Relaxed crystal structures

Sr2BN2Br (R-3m), relaxed in r2SCAN:
{"group": "R-3m", "cell": {"a": 4.121, "c": 26.587}, "sites": [["Sr", "6c", 0, 0, 0.252], ["B", "3a", 0, 0, 0], ["N", "6c", 0, 0, 0.0505], ["Br", "3b", 0, 0, 0.5]]}

SrBeNCl (Cmce), relaxed in r2SCAN:
{"group": "Cmce", "cell": {"a": 16.698, "b": 5.589, "c": 5.589}, "sites": [["Sr", "8d", 0.1158, 0, 0], ["Cl", "8d", 0.3126, 0, 0], ["Be", "8f", 0, 0.1266, 0.6266], ["N", "8f", 0, 0.17, 0.33]]}

SrBeNBr (Cmce), relaxed in r2SCAN:
{"group": "Cmce", "cell": {"a": 18.973, "b": 5.605, "c": 5.605}, "sites": [["Sr", "8d", 0.1013, 0, 0], ["Br", "8d", 0.3226, 0, 0], ["Be", "8f", 0, 0.1265, 0.6265], ["N", "8f", 0, 0.1698, 0.3302]]}

SrBCCl (Cmce), relaxed in r2SCAN:
{"group": "Cmce", "cell": {"a": 17.702, "b": 5.417, "c": 5.417}, "sites": [["Sr", "8d", 0.1169, 0, 0], ["Cl", "8d", 0.3127, 0, 0], ["B", "8f", 0, 0.1398, 0.6398], ["C", "8f", 0, 0.1588, 0.3412]]}

SrBC2Cl (Ama2), relaxed in r2SCAN:
{"group": "Ama2", "cell": {"a": 18.582, "b": 7.959, "c": 4.586}, "sites": [["Sr", "8c", 0.1224, 0.3334, 0], ["Cl", "8c", 0.0596, 0.6664, 0.0005], ["B", "4b", 0.25, 0.4998, 0.8086], ["B", "4b", 0.25, 0.1644, 0.8083], ["C", "4b", 0.25, 0.332, 0.3119], ["C", "4b", 0.25, 0.3321, 0.6326], ["C", "4b", 0.25, 0.4911, 0.1505], ["C", "4b", 0.25, 0.173, 0.1505]]}

SrB2C4 (Cmcm), relaxed in r2SCAN:
{"group": "Cmcm", "cell": {"a": 7.938, "b": 4.571, "c": 9.514}, "sites": [["Sr", "4a", 0, 0, 0], ["C", "4c", 0, 0.3047, 0.25], ["C", "4c", 0, 0.6238, 0.25], ["C", "8g", 0.1595, 0.143, 0.25], ["B", "8g", 0.168, 0.8007, 0.25]]}

SrBC2Cl (P1), relaxed in r2SCAN:
{"group": "P1", "cell": {"a": 4.571, "b": 4.581, "c": 10.045, "alpha": 103.13, "beta": 90.02, "gamma": 119.99}, "sites": [["Sr", "1a", 0.0829, 0.1658, 0.2487], ["Sr", "1a", 0.9208, 0.84, 0.7596], ["Cl", "1a", 0.4569, 0.9132, 0.371], ["Cl", "1a", 0.2109, 0.4199, 0.63], ["B", "1a", 0.9759, 0.335, 0.0032], ["B", "1a", 0.6402, 0.6642, 0.0032], ["C", "1a", 0.3115, -0.0005, 0.0033], ["C", "1a", 0.6322, -0.0005, 0.003], ["C", "1a", 0.3091, 0.3177, 0.0032], ["C", "1a", 0.9908, 0.6813, 0.0032]]}

SrCN2 (I4/mcm), relaxed in r2SCAN:
{"group": "I4/mcm", "cell": {"a": 5.777, "c": 6.692}, "sites": [["Sr", "4a", 0, 0, 0.25], ["C", "4d", 0, 0.5, 0], ["N", "8h", 0.1505, 0.6505, 0]]}
